Relaxed surfaces of Y23Ir20 (R-3m)

Miller indices refer to the conventional cell with roughly a = 4.8 Å, c = 136.0 Å. A slab's termination, or an adsorbate's site, needn't be the most stable one. Unless it was free, the lattice is the bulk crystal's, which may come from another functional.

A (0001) slab (20 Ir and 23 Y atoms), relaxed in r2SCAN:
43
Lattice="4.8147 0 0 -2.4073 4.1696 0 0 0 58.6729" pbc="T T F"
Y 0 0 7.715
Ir 0 2.78 8.701
Y 2.407 1.39 9.615
Ir 0 0 10.553
Y 0 2.78 11.589
Ir 2.407 1.39 12.587
Y 0 0 13.575
Ir 0 2.78 14.578
Y 2.407 1.39 15.551
Ir 0 0 16.54
Y 0 2.78 17.549
Ir 2.407 1.39 18.511
Y 0 0 19.501
Y 2.407 1.39 21.432
Ir 0 0 22.418
Y 0 2.78 23.382
Ir 2.407 1.39 24.386
Y 0 0 25.38
Ir 0 2.78 26.356
Y 2.407 1.39 27.354
Ir 0 0 28.349
Y 0 2.78 29.336
Ir 2.407 1.39 30.324
Y 0 0 31.319
Ir 0 2.78 32.317
Y 2.407 1.39 33.293
Ir 0 0 34.287
Y 0 2.78 35.291
Ir 2.407 1.39 36.255
Y 0 0 37.241
Y 2.407 1.39 39.172
Ir 0 0 40.162
Y 0 2.78 41.124
Ir 2.407 1.39 42.133
Y 0 0 43.122
Ir 0 2.78 44.095
Y 2.407 1.39 45.098
Ir 0 0 46.086
Y 0 2.78 47.084
Ir 2.407 1.39 48.12
Y 0 0 49.057
Ir 0 2.78 49.971
Y 2.407 1.39 50.958

A (11-20) slab (100 Ir and 115 Y atoms), relaxed in r2SCAN:
215
Lattice="8.3393 0 0 2.7798 45.3042 0 0 0 24.9293" pbc="T T F"
Y 0 0 7.572
Y 5.618 1.95 7.573
Y 2.894 3.908 7.595
Y 8.429 5.78 7.637
Y 5.555 7.796 7.598
Y 2.924 9.922 7.588
Y 8.388 11.933 7.64
Y 5.569 13.794 7.612
Y 2.819 15.754 7.598
Y 8.406 17.712 7.611
Y 5.585 19.572 7.637
Y 2.708 21.589 7.588
Y 8.411 23.716 7.588
Y 5.534 25.733 7.637
Y 2.713 27.592 7.611
Y 8.3 29.55 7.598
Y 5.55 31.51 7.612
Y 2.731 33.371 7.64
Y 8.195 35.382 7.588
Y 5.564 37.508 7.598
Y 2.69 39.524 7.637
Y 8.225 41.396 7.595
Y 5.501 43.355 7.573
Ir 2.814 1.002 7.781
Ir 8.452 2.961 7.801
Ir 5.705 4.939 7.828
Ir 2.899 6.951 7.848
Ir 2.775 12.771 7.835
Ir 8.349 14.768 7.829
Ir 5.63 16.738 7.83
Ir 2.859 18.737 7.836
Ir 8.26 26.567 7.836
Ir 5.489 28.566 7.83
Ir 2.77 30.536 7.829
Ir 8.344 32.533 7.835
Ir 8.22 38.353 7.848
Ir 5.414 40.365 7.828
Ir 2.667 42.343 7.801
Ir 8.305 44.302 7.781
Ir 5.586 10.76 7.857
Ir 8.385 20.747 7.853
Ir 2.734 24.557 7.853
Ir 5.533 34.544 7.857
Y 4.17 0 10.029
Ir 6.975 0.981 9.982
Y 1.442 1.958 10.048
Ir 4.242 2.964 9.991
Ir 1.486 4.921 10.002
Ir 7.054 6.885 9.993
Y 1.472 7.897 10.006
Y 7.011 9.808 10.011
Ir 1.424 10.826 9.995
Ir 6.98 12.791 10.009
Ir 4.204 14.746 9.998
Ir 1.433 16.761 9.998
Ir 6.994 18.717 10.008
Ir 4.209 20.68 9.993
Y 6.96 21.698 10.005
Y 4.159 23.606 10.005
Ir 6.91 24.624 9.993
Ir 4.125 26.588 10.008
Ir 9.686 28.543 9.998
Ir 6.916 30.558 9.998
Ir 4.139 32.513 10.009
Ir 9.695 34.478 9.995
Y 4.108 35.496 10.011
Y 9.648 37.408 10.006
Ir 4.065 38.42 9.993
Ir 9.633 40.383 10.002
Ir 6.877 42.34 9.991
Y 9.677 43.347 10.048
Ir 4.144 44.323 9.982
Y 7.027 3.906 10.074
Y 4.249 5.911 10.074
Y 4.221 11.789 10.077
Y 1.429 13.801 10.078
Y 6.988 15.753 10.071
Y 4.207 17.707 10.079
Y 1.412 19.718 10.076
Y 9.707 25.586 10.076
Y 6.912 27.598 10.079
Y 4.131 29.551 10.071
Y 9.69 31.503 10.078
Y 6.898 33.515 10.077
Y 6.87 39.393 10.074
Y 4.092 41.398 10.074
Y 0 0 12.465
Ir 2.811 0.983 12.465
Y 5.598 1.957 12.465
Ir 8.419 2.966 12.465
Y 2.853 3.93 12.465
Ir 5.656 4.938 12.465
Y 8.436 5.934 12.465
Ir 2.86 6.922 12.465
Y 5.64 7.881 12.465
Y 2.823 9.827 12.465
Ir 5.613 10.787 12.465
Y 8.369 11.781 12.465
Ir 2.811 12.772 12.465
Y 5.593 13.78 12.465
Ir 8.372 14.75 12.465
Y 2.818 15.754 12.465
Ir 5.603 16.757 12.465
Y 8.381 17.728 12.465
Ir 2.823 18.736 12.465
Y 5.604 19.73 12.465
Ir 8.356 20.722 12.465
Y 2.803 21.68 12.465
Y 8.316 23.624 12.465
Ir 2.763 24.583 12.465
Y 5.515 25.575 12.465
Ir 8.296 26.568 12.465
Y 2.738 27.576 12.465
Ir 5.516 28.547 12.465
Y 8.301 29.55 12.465
Ir 2.747 30.554 12.465
Y 5.526 31.525 12.465
Ir 8.308 32.532 12.465
Y 2.75 33.523 12.465
Ir 5.506 34.518 12.465
Y 8.296 35.478 12.465
Y 5.479 37.423 12.465
Ir 8.259 38.382 12.465
Y 2.683 39.37 12.465
Ir 5.463 40.366 12.465
Y 8.266 41.374 12.465
Ir 2.7 42.338 12.465
Y 5.521 43.347 12.465
Ir 8.308 44.321 12.465
Y 4.17 0 14.9
Ir 6.975 0.981 14.947
Y 1.442 1.958 14.882
Ir 4.242 2.964 14.938
Y 7.027 3.906 14.855
Ir 1.486 4.921 14.927
Y 4.249 5.911 14.855
Ir 7.054 6.885 14.936
Y 1.472 7.897 14.923
Y 7.011 9.808 14.918
Ir 1.424 10.826 14.935
Y 4.221 11.789 14.852
Ir 6.98 12.791 14.921
Y 1.429 13.801 14.851
Ir 4.204 14.746 14.931
Y 6.988 15.753 14.859
Ir 1.433 16.761 14.931
Y 4.207 17.707 14.851
Ir 6.994 18.717 14.921
Y 1.412 19.718 14.853
Ir 4.209 20.68 14.936
Y 6.96 21.698 14.924
Y 4.159 23.606 14.924
Ir 6.91 24.624 14.936
Y 9.707 25.586 14.853
Ir 4.125 26.588 14.921
Y 6.912 27.598 14.851
Ir 9.686 28.543 14.931
Y 4.131 29.551 14.859
Ir 6.916 30.558 14.931
Y 9.69 31.503 14.851
Ir 4.139 32.513 14.921
Y 6.898 33.515 14.852
Ir 9.695 34.478 14.935
Y 4.108 35.496 14.918
Y 9.648 37.408 14.923
Ir 4.065 38.42 14.936
Y 6.87 39.393 14.855
Ir 9.633 40.383 14.927
Y 4.092 41.398 14.855
Ir 6.877 42.34 14.938
Y 9.677 43.347 14.882
Ir 4.144 44.323 14.947
Ir 2.814 1.002 17.148
Ir 8.452 2.961 17.129
Ir 5.705 4.939 17.102
Ir 2.899 6.951 17.081
Ir 5.586 10.76 17.073
Ir 2.775 12.771 17.095
Ir 8.349 14.768 17.1
Ir 5.63 16.738 17.099
Ir 2.859 18.737 17.093
Ir 8.385 20.747 17.076
Ir 2.734 24.557 17.076
Ir 8.26 26.567 17.093
Ir 5.489 28.566 17.099
Ir 2.77 30.536 17.1
Ir 8.344 32.533 17.095
Ir 5.533 34.544 17.073
Ir 8.22 38.353 17.081
Ir 5.414 40.365 17.102
Ir 2.667 42.343 17.129
Ir 8.305 44.302 17.148
Y 2.894 3.908 17.334
Y 8.429 5.78 17.293
Y 5.555 7.796 17.331
Y 2.924 9.922 17.341
Y 8.388 11.933 17.289
Y 5.569 13.794 17.318
Y 2.819 15.754 17.331
Y 8.406 17.712 17.319
Y 5.585 19.572 17.292
Y 2.708 21.589 17.342
Y 8.411 23.716 17.342
Y 5.534 25.733 17.292
Y 2.713 27.592 17.319
Y 8.3 29.55 17.331
Y 5.55 31.51 17.318
Y 2.731 33.371 17.289
Y 8.195 35.382 17.341
Y 5.564 37.508 17.331
Y 2.69 39.524 17.293
Y 8.225 41.396 17.334
Y 0 0 17.357
Y 5.618 1.95 17.356
Y 5.501 43.355 17.356

A (11-26) slab (100 Ir and 115 Y atoms), relaxed in r2SCAN:
215
Lattice="8.3393 0 0 2.7798 45.5593 0 0 0 27.1718" pbc="T T F"
Y 8.899 11.933 7.661
Y 5.789 13.913 7.779
Ir 10.111 34.909 7.83
Ir 3.025 13.197 7.98
Y 2.936 15.913 7.972
Y 4.372 35.574 8.007
Y 10.029 37.62 7.989
Ir 8.526 14.69 8.132
Y 8.42 17.683 8.233
Y 6.979 39.463 8.275
Ir 5.699 16.733 8.378
Y 4.144 41.396 8.378
Y 5.591 19.551 8.454
Ir 4.309 38.384 8.484
Y 9.727 43.355 8.527
Ir 2.849 18.755 8.578
Y 2.693 21.571 8.607
Ir 9.682 40.417 8.561
Ir 6.927 42.302 8.684
Y 6.971 45.269 8.704
Ir 8.379 20.665 8.795
Y 8.378 23.626 8.835
Ir 4.187 44.273 8.841
Y 1.449 1.656 8.882
Ir 6.997 0.713 9.014
Y 7.062 3.626 9.112
Y 5.497 25.63 9.125
Ir 4.281 2.658 9.21
Ir 2.7 24.435 9.203
Y 4.248 5.5 9.344
Y 2.672 27.476 9.315
Ir 1.528 4.629 9.431
Y 1.33 7.473 9.415
Ir 8.227 26.43 9.421
Y 8.237 29.425 9.524
Ir 5.439 28.407 9.646
Ir 7.026 6.587 9.699
Y 5.449 31.378 9.742
Y 6.998 9.493 9.78
Y 4.117 11.513 9.819
Ir 1.3 10.47 9.931
Ir 7.006 12.41 9.894
Ir 2.682 30.306 9.882
Y 2.597 33.248 9.89
Y 8.271 35.212 9.878
Ir 8.157 32.277 10.122
Ir 5.446 34.295 10.22
Y 1.484 13.571 10.309
Ir 4.276 14.476 10.29
Y 7.039 15.44 10.466
Ir 1.462 16.502 10.506
Ir 8.327 38.184 10.472
Y 5.614 37.203 10.614
Y 4.233 17.414 10.699
Ir 7.01 18.402 10.722
Y 2.766 39.182 10.705
Ir 5.531 40.167 10.714
Y 1.413 19.414 10.904
Ir 4.212 20.363 10.923
Y 8.316 41.167 10.861
Ir 2.76 42.112 10.863
Y 6.948 21.36 11.042
Y 5.544 43.097 11.001
Ir 8.342 44.081 11.028
Ir 2.816 0.465 11.201
Y 4.142 23.253 11.24
Y 2.795 45.047 11.159
Y 5.61 1.426 11.346
Ir 6.891 24.263 11.343
Ir 8.41 2.448 11.39
Y 2.84 3.354 11.543
Y 9.682 25.199 11.527
Ir 5.656 4.381 11.59
Ir 4.104 26.213 11.583
Y 8.434 5.399 11.791
Ir 2.86 6.359 11.776
Y 6.88 27.208 11.763
Ir 9.655 28.15 11.802
Y 5.595 7.323 11.991
Y 4.11 29.155 11.993
Ir 6.874 30.181 12.049
Y 2.791 9.241 12.051
Ir 5.586 10.243 12.147
Y 9.651 31.1 12.205
Ir 4.141 32.095 12.262
Y 8.37 11.255 12.359
Ir 2.87 12.164 12.433
Y 6.888 33.155 12.445
Y 5.603 13.161 12.539
Ir 9.66 34.044 12.491
Y 4.002 34.985 12.606
Ir 8.402 14.178 12.726
Y 9.553 36.908 12.732
Y 2.87 15.172 12.844
Ir 5.638 16.158 12.924
Ir 4.088 37.924 12.96
Y 8.41 17.138 13.053
Y 6.897 38.988 13.074
Ir 9.662 39.885 13.14
Ir 2.844 18.14 13.162
Y 4.112 40.907 13.244
Y 5.624 19.118 13.276
Ir 6.893 41.869 13.326
Ir 8.366 20.104 13.379
Y 9.706 42.858 13.414
Y 2.814 21.058 13.487
Ir 4.147 43.822 13.498
Y 6.949 44.796 13.586
Ir 6.972 0.211 13.674
Y 8.305 22.975 13.685
Y 1.413 1.175 13.758
Ir 4.226 2.163 13.846
Ir 2.753 23.929 13.792
Y 7.007 3.126 13.928
Y 5.495 24.915 13.895
Ir 1.457 4.148 14.032
Ir 8.275 25.893 14.01
Y 4.222 5.045 14.098
Y 2.709 26.894 14.119
Ir 7.031 6.108 14.212
Ir 5.481 27.875 14.248
Y 8.249 28.861 14.328
Y 1.566 7.125 14.44
Ir 2.717 29.855 14.445
Y 7.117 9.048 14.566
Y 5.516 30.872 14.633
Ir 1.459 9.989 14.68
Y 4.231 10.877 14.727
Ir 8.249 31.869 14.739
Y 2.749 32.778 14.813
Ir 6.978 11.938 14.91
Y 1.468 12.933 14.967
Ir 5.533 33.79 15.025
Ir 4.245 13.851 15.123
Y 8.328 34.791 15.121
Y 7.009 14.878 15.178
Y 5.524 36.709 15.181
Ir 1.464 15.883 15.369
Y 4.239 16.825 15.409
Ir 8.259 37.674 15.395
Y 2.685 38.634 15.38
Ir 7.015 17.82 15.589
Y 1.437 18.834 15.645
Ir 5.463 39.652 15.582
Y 8.279 40.678 15.629
Ir 4.228 19.77 15.829
Ir 2.709 41.585 15.781
Y 5.509 42.607 15.826
Y 6.977 20.78 15.932
Ir 8.303 43.568 15.971
Y 2.765 44.545 16.013
Y 4.171 22.673 16.13
Ir 5.556 45.511 16.144
Y 5.575 0.936 16.171
Ir 6.907 23.67 16.249
Ir 8.359 1.921 16.309
Y 2.803 2.866 16.311
Y 9.706 24.619 16.268
Ir 5.588 3.866 16.458
Y 8.353 4.851 16.466
Ir 4.109 25.631 16.45
Y 6.886 26.619 16.472
Y 5.505 6.83 16.558
Ir 2.792 5.849 16.7
Ir 9.657 27.531 16.666
Y 4.08 28.593 16.706
Ir 6.843 29.556 16.881
Y 9.635 30.462 16.863
Ir 5.673 9.738 16.951
Ir 2.962 11.756 17.049
Ir 9.819 33.563 17.241
Y 2.848 8.821 17.294
Y 8.522 10.785 17.282
Ir 8.437 13.727 17.29
Ir 4.113 31.622 17.278
Y 5.67 12.655 17.429
Y 7.002 32.52 17.353
Y 4.121 34.539 17.392
Ir 5.68 15.625 17.525
Ir 4.093 37.446 17.472
Y 2.882 14.608 17.648
Ir 9.591 39.404 17.741
Ir 2.892 17.603 17.751
Y 9.789 36.56 17.756
Y 6.871 38.533 17.827
Y 8.447 16.556 17.856
Y 5.622 18.402 18.047
Ir 8.419 19.597 17.969
Ir 6.838 41.375 17.962
Y 4.057 40.406 18.06
Ir 4.122 43.32 18.158
Y 2.741 20.407 18.336
Y 9.67 42.377 18.29
Ir 9.712 45.319 18.33
Ir 2.74 23.368 18.377
Ir 4.192 1.731 18.488
Y 6.928 44.323 18.468
Y 1.392 0.678 18.645
Ir 1.437 3.616 18.611
Y 8.426 22.462 18.565
Ir 8.27 25.278 18.593
Ir 6.81 5.649 18.687
Y 5.528 24.482 18.718
Y 6.975 2.637 18.794
Ir 5.42 27.3 18.794
Y 4.14 4.57 18.896
Y 2.699 26.349 18.939
Ir 2.593 29.343 19.04
Y 1.09 6.413 19.183
Y 6.747 8.459 19.164
Y 8.183 28.12 19.2
Ir 8.094 30.836 19.192
Ir 1.008 9.123 19.342
Y 5.33 30.12 19.393
Y 2.22 32.099 19.511

A (1 1 -2 12) slab (100 Ir and 115 Y atoms), relaxed in r2SCAN with the first 80 atoms held:
215
Lattice="8.3393 0 0 2.7798 46.3162 0 0 0 26.9777" pbc="T T F"
Y 8.339 17.35 11.338
Ir 5.56 40.473 11.33
Ir 6.949 6.268 11.443
Y 4.17 29.397 11.437
Ir 2.78 18.321 11.544
Y 8.339 41.445 11.537
Y 1.39 7.231 11.648
Ir 6.949 30.379 11.646
Ir 2.78 42.399 11.74
Y 5.56 19.305 11.753
Y 9.729 31.33 11.848
Y 5.56 43.376 11.947
Y 6.949 9.12 12.05
Ir 8.339 20.246 11.953
Ir 4.17 32.3 12.054
Y 2.78 21.213 12.159
Ir 8.339 44.349 12.154
Ir 1.39 10.09 12.256
Y 6.949 33.285 12.264
Y 2.78 45.315 12.359
Y 4.17 11.029 12.455
Ir 9.729 34.225 12.463
Y 8.339 23.102 12.56
Ir 5.56 46.281 12.565
Ir 6.949 12.014 12.665
Y 4.17 35.194 12.669
Y 5.56 0.938 12.772
Ir 2.78 24.068 12.766
Y 1.39 12.985 12.871
Ir 8.339 1.915 12.979
Y 5.56 25.009 12.966
Ir 4.17 13.936 13.073
Y 9.729 37.083 13.071
Y 2.78 2.869 13.182
Ir 8.339 25.993 13.175
Y 6.949 14.917 13.282
Ir 4.17 38.047 13.276
Ir 5.56 3.842 13.389
Y 2.78 26.964 13.381
Ir 1.39 15.899 13.49
Y 6.949 38.99 13.476
Y 8.339 4.824 13.598
Ir 5.56 27.915 13.583
Y 4.17 16.85 13.692
Ir 9.729 39.972 13.685
Ir 2.78 5.767 13.798
Y 8.339 28.897 13.792
Ir 6.949 17.82 13.899
Y 4.17 40.945 13.892
Y 5.56 6.731 14.003
Ir 2.78 29.878 14.001
Y 1.39 18.804 14.108
Ir 6.949 41.899 14.094
Y 5.56 30.829 14.203
Ir 4.17 19.746 14.308
Y 9.729 42.875 14.302
Y 2.78 8.62 14.404
Ir 8.339 31.8 14.409
Y 6.949 20.712 14.513
Ir 4.17 43.849 14.509
Ir 5.56 9.589 14.61
Y 2.78 32.784 14.618
Y 6.949 44.815 14.714
Y 8.339 10.529 14.81
Ir 5.56 33.724 14.818
Y 4.17 22.601 14.915
Ir 9.729 45.781 14.92
Ir 2.78 11.514 15.019
Y 8.339 34.693 15.024
Y 1.39 0.438 15.126
Ir 6.949 23.567 15.12
Y 5.56 12.484 15.226
Ir 4.17 1.415 15.334
Y 9.729 24.509 15.32
Ir 8.339 13.435 15.428
Y 5.56 36.583 15.426
Y 6.949 2.369 15.537
Ir 4.17 25.493 15.53
Y 2.78 14.416 15.636
Ir 8.339 37.546 15.63
Y 0.546 0.099 7.741
Y 4.693 12.21 7.827
Y 8.772 24.557 7.802
Ir 10.138 35.541 7.932
Y 5.776 2.084 8.058
Y 1.57 14.144 8.147
Y 4.399 36.205 8.092
Ir 3.029 1.383 8.157
Ir 7.174 13.398 8.306
Y 5.668 26.225 8.256
Y 10.026 38.219 8.338
Y 2.915 4.028 8.431
Ir 2.952 25.418 8.413
Ir 0.188 2.846 8.465
Y 7.039 16.1 8.502
Ir 4.297 14.894 8.556
Y 2.802 28.158 8.608
Ir 8.37 27.03 8.652
Y 6.983 40.042 8.804
Ir 5.67 4.875 8.913
Y 8.351 5.684 8.877
Y 4.185 17.846 8.944
Ir 4.317 38.962 8.855
Ir 1.472 16.92 8.992
Y 8.307 29.979 9.031
Ir 5.58 28.949 9.074
Y 4.109 41.967 9.141
Y 5.482 7.699 9.222
Ir 9.69 40.93 9.161
Ir 2.801 6.807 9.33
Ir 6.992 18.883 9.368
Y 1.388 19.735 9.373
Y 5.502 31.855 9.433
Ir 2.751 30.866 9.478
Ir 6.849 42.784 9.539
Y 9.626 43.83 9.562
Y 2.787 9.635 9.709
Y 6.836 21.673 9.735
Ir 4.165 20.685 9.812
Y 2.688 33.752 9.831
Ir 4.028 44.813 9.838
Y 6.865 45.757 9.816
Ir 8.228 32.723 9.877
Ir 6.988 0.4 10.027
Ir 5.445 10.551 9.98
Y 8.255 11.579 10.022
Y 4.089 23.58 10.036
Ir 2.79 12.481 10.134
Y 8.341 35.673 10.057
Ir 6.983 24.538 10.221
Ir 5.516 34.719 10.179
Y 1.456 1.472 10.512
Ir 4.24 2.423 10.603
Y 5.589 13.563 10.622
Ir 8.391 14.475 10.71
Y 9.746 25.621 10.715
Ir 4.191 26.525 10.822
Y 5.642 37.567 10.824
Y 6.988 3.323 10.873
Ir 8.382 38.545 10.866
Ir 1.413 4.369 11.001
Y 2.804 15.421 10.96
Ir 5.567 16.455 11.085
Y 6.946 27.486 11.067
Ir 9.716 28.478 11.186
Y 2.806 39.507 11.182
Y 4.188 5.31 11.289
Y 6.938 26.467 15.697
Ir 1.388 3.335 15.768
Y 2.761 38.519 15.788
Y 4.145 4.296 15.898
Ir 5.573 15.336 15.888
Y 8.343 16.328 16.005
Ir 9.717 27.358 15.983
Y 4.139 28.396 16.112
Ir 5.502 39.472 16.051
Ir 6.908 5.272 16.218
Y 8.281 40.446 16.181
Y 1.294 6.244 16.254
Ir 2.758 17.289 16.251
Y 5.543 18.193 16.358
Ir 6.893 29.337 16.359
Y 9.696 30.252 16.45
Ir 2.725 41.392 16.463
Y 5.631 42.446 16.823
Ir 8.464 43.398 16.802
Ir 1.429 9.092 16.893
Ir 8.305 19.277 16.854
Ir 4.155 31.33 16.938
Y 6.938 8.138 17.018
Y 2.859 20.234 17.037
Y 7.03 32.234 17.053
Ir 9.839 33.264 17.094
Ir 5.691 45.463 17.126
Y 4.26 10.063 17.246
Ir 7.057 11.088 17.195
Y 2.875 44.389 17.165
Y 8.453 22.144 17.341
Ir 2.785 23.13 17.262
Y 4.156 34.173 17.361
Ir 8.397 1.049 17.54
Y 1.446 11.957 17.641
Ir 4.195 12.946 17.595
Y 8.399 46.235 17.551
Y 5.563 24.084 17.697
Ir 8.29 24.938 17.69
Ir 4.126 36.994 17.736
Y 2.815 1.858 17.941
Ir 5.584 2.85 17.899
Y 9.82 36.137 17.853
Y 6.981 13.833 18.041
Ir 1.369 14.864 17.999
Y 2.762 25.97 18.129
Ir 5.477 26.896 18.066
Ir 2.615 4.859 18.216
Y 6.88 37.962 18.187
Ir 9.537 38.968 18.185
Y 8.286 3.77 18.285
Ir 6.92 16.782 18.42
Y 4.148 15.656 18.465
Ir 2.646 28.923 18.517
Y 8.24 27.709 18.556
Y 3.957 39.792 18.636
Ir 6.737 40.55 18.551
Y 5.243 5.589 18.742
Ir 3.996 18.396 18.66
Y 1.281 17.588 18.817
Ir 8.111 30.412 18.765
Y 5.374 29.666 18.926
Y 9.412 41.866 18.925
Ir 3.74 42.45 18.889
Y 2.545 7.61 18.983
Ir 5.146 8.268 19.145
Y 2.249 31.605 19.246
Y 6.516 19.254 19.274

A (11-26) slab (100 Ir and 115 Y atoms), relaxed in r2SCAN:
215
Lattice="8.3393 0 0 2.7798 45.5593 0 0 0 27.5843" pbc="T T F"
Y 3.231 9.194 7.592
Y 8.488 10.944 7.832
Y 5.65 12.926 7.997
Ir 5.743 10.163 8.052
Ir 2.861 11.769 8.14
Y 10.019 36.863 8.089
Y 2.834 14.77 8.224
Y 6.948 38.632 8.319
Ir 8.423 13.753 8.364
Y 8.405 16.673 8.432
Ir 4.179 37.86 8.53
Y 4.135 40.64 8.482
Ir 5.631 15.756 8.574
Ir 9.671 39.462 8.618
Y 5.591 18.546 8.667
Y 9.69 42.486 8.711
Ir 2.862 17.666 8.772
Y 2.687 20.501 8.81
Ir 6.917 41.437 8.838
Y 6.948 44.387 8.929
Ir 8.372 19.634 9.003
Y 8.386 22.6 9.034
Ir 4.134 43.438 9.047
Y 1.453 0.779 9.179
Y 5.518 24.586 9.299
Ir 9.76 45.349 9.264
Y 7.035 2.681 9.424
Ir 2.717 23.403 9.393
Ir 4.268 1.737 9.526
Y 2.693 26.431 9.481
Ir 8.242 25.386 9.595
Y 4.225 4.577 9.674
Y 8.283 28.376 9.697
Ir 1.509 3.654 9.784
Y 1.286 6.48 9.784
Y 6.866 8.456 9.836
Ir 5.469 27.358 9.809
Ir 1.458 9.43 9.939
Y 5.508 30.306 9.919
Ir 6.998 5.542 10.031
Ir 2.741 29.331 10.036
Y 2.679 32.194 10.139
Y 8.075 34.118 10.242
Y 4.235 10.626 10.34
Ir 7.018 11.51 10.331
Ir 8.302 31.276 10.263
Y 5.317 36.126 10.297
Ir 8.255 37.093 10.406
Y 1.438 12.494 10.486
Ir 4.215 13.515 10.508
Ir 5.447 33.183 10.494
Y 7.01 14.458 10.688
Ir 1.446 15.456 10.722
Y 2.705 38.319 10.82
Ir 5.496 39.188 10.803
Y 4.213 16.407 10.912
Ir 7.002 17.4 10.943
Y 8.265 40.18 10.968
Ir 2.716 41.203 11.002
Y 1.412 18.374 11.107
Ir 4.21 19.341 11.127
Y 5.528 42.148 11.172
Ir 8.324 43.115 11.223
Y 6.96 20.344 11.258
Y 4.148 22.221 11.429
Y 2.784 44.106 11.394
Ir 6.901 23.232 11.54
Ir 5.595 45.076 11.453
Y 5.604 0.461 11.627
Ir 8.414 1.482 11.699
Y 9.693 24.167 11.718
Ir 4.112 25.17 11.765
Y 2.875 2.415 11.907
Y 6.9 26.163 11.939
Ir 5.645 3.412 11.959
Ir 9.675 27.115 11.965
Y 4.11 28.096 12.144
Y 8.427 4.388 12.153
Ir 2.869 5.377 12.162
Ir 6.903 29.108 12.188
Y 5.626 6.323 12.298
Y 2.827 8.229 12.338
Y 9.69 30.055 12.387
Ir 4.113 31.05 12.435
Ir 5.625 9.239 12.485
Y 8.377 10.169 12.54
Y 6.89 32.033 12.616
Ir 9.668 33.022 12.618
Ir 2.806 11.198 12.749
Y 4.087 33.973 12.749
Y 9.636 35.886 12.78
Y 5.631 12.223 12.866
Ir 8.388 13.156 12.94
Ir 4.087 36.894 12.946
Y 6.847 37.827 13.002
Y 2.832 14.167 13.063
Ir 5.616 15.173 13.167
Ir 9.611 38.855 13.226
Y 8.396 16.125 13.275
Y 4.124 39.885 13.349
Ir 2.829 17.129 13.385
Ir 6.876 40.813 13.431
Y 5.616 18.118 13.496
Ir 8.363 19.089 13.593
Y 9.689 41.826 13.559
Y 2.806 20.04 13.684
Ir 4.144 42.805 13.671
Y 6.949 43.778 13.792
Y 8.313 21.957 13.901
Ir 9.755 44.752 13.913
Y 1.43 0.172 14.025
Ir 2.756 22.909 13.991
Y 5.503 23.879 14.088
Ir 4.243 1.185 14.153
Y 6.995 2.112 14.235
Ir 8.29 24.869 14.199
Y 2.723 25.873 14.309
Ir 1.508 3.143 14.358
Ir 5.503 26.825 14.417
Y 8.287 27.831 14.522
Y 4.272 4.171 14.583
Ir 7.032 5.104 14.638
Ir 2.731 28.841 14.644
Y 5.488 29.774 14.718
Y 1.483 6.111 14.804
Y 7.032 8.024 14.835
Ir 8.313 30.799 14.835
Ir 1.451 8.976 14.966
Y 4.229 9.965 14.968
Y 2.742 31.829 15.044
Ir 7.006 10.948 15.149
Ir 5.494 32.759 15.099
Y 1.429 11.942 15.197
Y 8.292 33.768 15.247
Y 5.493 35.674 15.286
Ir 4.216 12.889 15.397
Y 7.009 13.901 15.441
Ir 8.25 36.62 15.422
Y 2.692 37.61 15.431
Ir 1.444 14.882 15.619
Y 4.219 15.835 15.645
Ir 5.474 38.586 15.625
Y 8.244 39.582 15.678
Ir 7.007 16.828 15.819
Y 1.426 17.831 15.867
Ir 2.705 40.516 15.885
Ir 4.218 18.766 16.044
Y 5.515 41.537 15.957
Ir 8.304 42.481 16.131
Y 6.971 19.777 16.156
Y 2.776 43.451 16.19
Y 4.159 21.653 16.327
Ir 5.574 44.442 16.361
Y 8.371 45.409 16.412
Ir 6.909 22.657 16.457
Y 9.707 23.623 16.478
Ir 0.063 0.795 16.582
Y 2.854 1.818 16.616
Ir 4.117 24.597 16.641
Y 6.906 25.591 16.672
Ir 5.623 2.809 16.781
Y 8.414 3.678 16.765
Ir 9.673 26.542 16.862
Y 4.109 27.54 16.896
Ir 5.672 8.814 17.09
Ir 6.904 28.482 17.076
Y 9.681 29.504 17.098
Ir 2.864 4.905 17.179
Y 6.884 31.371 17.244
Y 5.802 5.871 17.287
Y 3.044 7.88 17.342
Ir 2.817 10.722 17.321
Ir 4.101 30.488 17.253
Y 8.44 9.803 17.445
Ir 8.378 12.666 17.548
Ir 9.661 32.567 17.646
Ir 4.121 36.456 17.553
Y 5.611 11.691 17.665
Y 4.253 33.542 17.749
Ir 5.65 14.639 17.775
Y 9.833 35.517 17.801
Ir 9.61 38.344 17.8
Y 2.836 13.622 17.887
Y 6.894 37.421 17.91
Ir 2.877 16.612 17.989
Y 8.426 15.566 18.103
Ir 6.851 40.261 18.059
Ir 8.402 18.595 18.192
Y 4.084 39.317 18.16
Y 5.601 17.412 18.285
Ir 4.138 42.208 18.32
Y 9.666 41.219 18.406
Ir 9.764 44.119 18.537
Y 2.733 19.398 18.55
Ir 2.747 22.364 18.582
Ir 4.202 0.561 18.747
Y 6.951 43.17 18.656
Y 8.432 21.496 18.774
Ir 8.257 24.332 18.813
Y 5.528 23.451 18.918
Y 4.209 45.07 18.873
Ir 1.448 2.536 18.966
Ir 5.488 26.242 19.01
Y 6.984 1.357 19.102
Ir 6.94 4.138 19.054
Y 2.714 25.324 19.152
Ir 2.696 28.245 19.22
Y 4.171 3.366 19.266
Y 8.285 27.227 19.36
Ir 8.258 30.229 19.445
Y 1.1 5.134 19.496
Ir 5.376 31.835 19.532
Y 5.469 29.072 19.587
Y 2.631 31.053 19.752
Y 7.888 32.803 19.992
